Relaxed structures: Cmc21 ZrGeTe4(010) on Fd-3m Si(100)

1 cell of ZrGeTe4(010) on 3 of Si(100), with [100] along [011]; the film is strained by +3.9% and −3.9% in the plane and +0.5% along its normal. The learned potential PET-MAD placed the film on the substrate, for up to three pairs of terminations. DFT then relaxed up to 6 Å on each side of the interface, with the rest of the substrate held and the rest of the film rigid, and the same atoms of each slab alone.

The interface (6 Ge, 6 H, 51 Si, 24 Te and 6 Zr atoms), relaxed in r2SCAN+rVV10:
93
Lattice="3.8403 0 0 0 11.5209 0 0 0 61.44" pbc="T T F"
H 1.923 1.66 6.801
H 1.923 5.5 6.801
H 1.923 9.34 6.801
H 1.915 3.691 7.951
H 1.915 7.531 7.951
H 1.915 11.371 7.951
Si 1.92 2.223 8.175
Si 1.92 6.063 8.175
Si 1.92 9.904 8.175
Si 3.839 1.896 9.466
Si 3.839 5.736 9.466
Si 3.839 9.576 9.466
Si 0 3.818 10.823
Si 0 7.658 10.823
Si 0 11.498 10.823
Si 1.92 0.002 12.179
Si 1.92 3.842 12.179
Si 1.92 7.683 12.179
Si 1.92 1.92 13.533
Si 1.92 5.76 13.533
Si 1.92 9.601 13.533
Si 0 1.92 14.891
Si 0 5.76 14.891
Si 0 9.601 14.891
Si 0 0 16.249
Si 0 3.84 16.249
Si 0 7.681 16.249
Si 1.92 0 17.607
Si 1.92 3.84 17.607
Si 1.92 7.681 17.607
Si 1.92 1.92 18.964
Si 1.92 5.76 18.964
Si 1.92 9.601 18.964
Si 0 1.92 20.322
Si 0 5.76 20.322
Si 0 9.601 20.322
Si 0 0 21.68
Si 0 3.84 21.68
Si 0 7.681 21.68
Si 1.92 0 23.038
Si 1.92 3.84 23.038
Si 1.92 7.681 23.038
Si 1.92 1.92 24.395
Si 1.92 5.76 24.395
Si 1.92 9.601 24.395
Si 0.001 5.729 25.737
Si 0 1.928 25.778
Si 3.838 9.614 25.765
Si 3.837 7.65 27.061
Si 0.026 0.018 27.158
Si 0.001 3.846 27.158
Si 1.92 7.563 28.411
Si 1.952 0.056 28.537
Si 1.923 4.007 28.54
Si 1.94 9.51 29.675
Si 1.952 2.046 29.842
Si 1.052 5.836 29.775
Te 0.026 9.111 31.288
Te 0.073 1.267 31.701
Te 2.083 5.642 32.32
Zr 2.004 2.82 33.206
Ge 0.164 6.317 34.178
Te 1.998 9.458 34.208
Ge 2.006 0.556 34.919
Te 0.102 3.754 35.173
Zr 0.085 8.575 36.199
Te 0.085 0.112 36.732
Te 2.002 6.477 37.092
Te 2.003 8.889 38.398
Te 2.002 3.128 38.986
Te 2.003 0.713 40.29
Te 0.084 5.879 40.656
Zr 0.083 2.798 41.204
Te 0.082 9.431 42.277
Ge 2.002 6.277 42.453
Ge 0.084 0.511 43.101
Te 2.002 3.675 43.273
Zr 2.005 8.557 44.347
Te 2.005 0.112 44.899
Te 0.082 6.477 45.258
Te 0.083 8.889 46.565
Te 0.081 3.128 47.152
Te 0.083 0.713 48.456
Te 2.004 5.879 48.822
Zr 2.003 2.798 49.37
Te 2.007 9.468 50.381
Ge 0.082 6.295 50.599
Ge 2.006 0.541 51.241
Te 0.081 3.702 51.432
Zr 0.088 8.548 52.441
Te 0.086 0.139 53.031
Te 2.006 6.483 53.392
Te 2.011 8.95 54.602

The strained slab of Cmc21 ZrGeTe4(010) alone (6 Ge, 24 Te and 6 Zr atoms), relaxed in r2SCAN+rVV10:
36
Lattice="3.8403 0 0 0 11.5209 0 0 0 38.4" pbc="T T F"
Te 0.214 3.573 7.342
Te 0.215 1.125 8.555
Te 2.133 6.271 8.934
Zr 2.134 3.182 9.531
Te 2.132 9.841 10.534
Ge 0.213 6.694 10.727
Ge 2.134 0.923 11.367
Te 0.214 4.098 11.588
Zr 0.211 8.942 12.597
Te 0.213 0.501 13.154
Te 2.13 6.867 13.513
Te 2.132 9.279 14.82
Te 2.13 3.518 15.407
Te 2.131 1.102 16.711
Te 0.212 6.269 17.077
Zr 0.211 3.187 17.626
Te 0.21 9.82 18.699
Ge 2.13 6.667 18.874
Ge 0.212 0.9 19.523
Te 2.13 4.064 19.695
Zr 2.133 8.946 20.769
Te 2.133 0.501 21.32
Te 0.21 6.867 21.68
Te 0.211 9.279 22.986
Te 0.209 3.518 23.574
Te 0.211 1.102 24.877
Te 2.132 6.269 25.244
Zr 2.131 3.187 25.792
Te 2.135 9.858 26.802
Ge 0.21 6.684 27.02
Ge 2.134 0.931 27.663
Te 0.209 4.092 27.854
Zr 0.216 8.938 28.862
Te 0.214 0.528 29.452
Te 2.134 6.873 29.814
Te 2.139 9.34 31.023
